Relaxed structures from a DFT study of NF3 adsorbed on β-Si3N4(0001) with 6.0 F and 6.0 NH per nm²

They can include metastable forms and reference structures, such as a clean host or a free molecule. Learned potentials proposed many of the starting structures, and made any amorphous part.

A slab (F12H27N61Si45), relaxed in r2SCAN+rVV10 with the first 60 atoms held:
145
Lattice="13.1581 0 0 -6.5791 11.3953 0 0 0 25" pbc="T T F"
H 10.907 0.976 5
H 6.859 1.361 5
H 1.971 1.461 5
H 4.328 4.775 5
H 0.28 5.159 5
H 8.55 5.26 5
H -2.251 8.573 5
H 6.859 8.957 5
H 1.971 9.058 5
H 4.546 1.866 5.36
H -0.657 2.727 5.36
H 9.268 3.005 5.359
H -2.033 5.664 5.36
H 5.922 6.525 5.36
H 2.689 6.803 5.359
H 4.546 9.463 5.36
H -0.657 10.323 5.36
H -3.89 10.602 5.359
N 8.772 0 6.197
Si 10.487 0.212 6.197
Si 7.731 1.379 6.197
Si 1.52 2.207 6.197
N -0.203 2.392 6.197
N 4.609 2.426 6.197
N 8.752 2.779 6.197
N 2.193 3.798 6.197
Si 3.908 4.011 6.197
Si 1.152 5.177 6.197
Si 8.099 6.006 6.197
N -1.97 6.225 6.197
N 6.376 6.191 6.197
N 2.173 6.577 6.197
N -4.386 7.597 6.197
Si -2.672 7.809 6.197
Si 7.731 8.975 6.197
Si 1.52 9.804 6.197
N -0.203 9.989 6.197
N 4.609 10.023 6.197
N -4.406 10.375 6.197
N 4.386 0 7.649
N 10.985 1.02 7.649
N 1.97 1.372 7.649
N 6.782 1.406 7.649
Si 5.059 1.591 7.649
Si -1.152 2.42 7.649
Si 9.251 3.586 7.649
N -2.193 3.799 7.649
N 4.406 4.818 7.649
N 0.203 5.205 7.649
N 8.549 5.171 7.649
Si -1.52 5.389 7.649
Si 5.427 6.218 7.649
Si 2.672 7.384 7.649
N 4.386 7.597 7.649
N -2.173 8.617 7.649
N 1.97 8.969 7.649
N 6.782 9.003 7.649
Si 5.059 9.188 7.649
Si -1.152 10.017 7.649
Si -3.908 11.183 7.649
N 8.772 0 9.104
Si 10.488 0.203 9.092
Si 7.739 1.385 9.092
Si 1.51 2.211 9.092
N -0.219 2.387 9.104
N 4.621 2.417 9.102
N 8.755 2.794 9.104
N 2.192 3.799 9.104
Si 3.909 4.001 9.092
Si 1.159 5.184 9.093
Si 8.089 6.01 9.092
N -1.958 6.215 9.104
N 6.361 6.186 9.104
N 2.176 6.593 9.105
N -4.386 7.597 9.104
Si -2.67 7.799 9.093
Si 7.738 8.983 9.093
Si 1.51 9.808 9.093
N -0.219 9.983 9.104
N 4.621 10.014 9.104
N -4.404 10.391 9.104
N 10.948 1.029 10.536
N 1.994 1.398 10.536
N 6.792 1.371 10.535
N 4.368 4.831 10.535
N 0.213 5.17 10.537
N 8.574 5.197 10.536
N -2.208 8.625 10.537
N 1.993 8.996 10.537
N 6.793 8.97 10.537
Si 5.076 1.589 10.567
Si -1.163 2.406 10.571
Si 9.243 3.602 10.57
Si -1.503 5.388 10.571
Si 5.416 6.207 10.57
Si 2.664 7.401 10.571
Si 5.076 9.188 10.572
Si -1.162 10.003 10.571
Si -3.914 11.199 10.571
N 4.386 0 10.671
N -2.194 3.799 10.674
N 4.386 7.599 10.674
N -0.141 2.352 11.945
N 4.611 2.502 11.935
N 8.684 2.745 11.945
N 6.437 6.15 11.945
N -1.967 6.299 11.946
N 2.108 6.542 11.946
N -0.143 9.953 11.947
N 4.611 10.099 11.946
N -4.469 10.341 11.947
Si 10.462 0.232 11.982
Si 7.724 1.351 11.98
Si 1.547 2.218 11.98
Si 3.885 4.029 11.978
Si 1.147 5.149 11.982
Si 8.124 6.017 11.981
Si -2.694 7.828 11.982
Si 7.727 8.949 11.982
Si 1.544 9.816 11.982
N 8.77 0.001 12.135
N 2.193 3.799 12.135
N -4.387 7.597 12.133
H 4.634 1.991 12.808
H -0.607 2.59 12.812
H 9.123 3.03 12.812
H -1.943 5.775 12.812
H 5.971 6.388 12.812
H 2.546 6.828 12.812
H 4.637 9.576 12.812
H -0.609 10.205 12.811
H -4.016 10.617 12.81
F 10.922 1.075 13.254
F 6.764 1.331 13.254
F 2.046 1.399 13.255
F 4.348 4.859 13.259
F 0.188 5.126 13.255
F 8.624 5.197 13.254
F -2.237 8.67 13.256
F 6.767 8.925 13.255
F 2.044 8.996 13.255
F 4.354 0.388 15.071
N 4.394 1.779 15.054
F 3.32 2.104 15.845
F 5.453 2.043 15.886
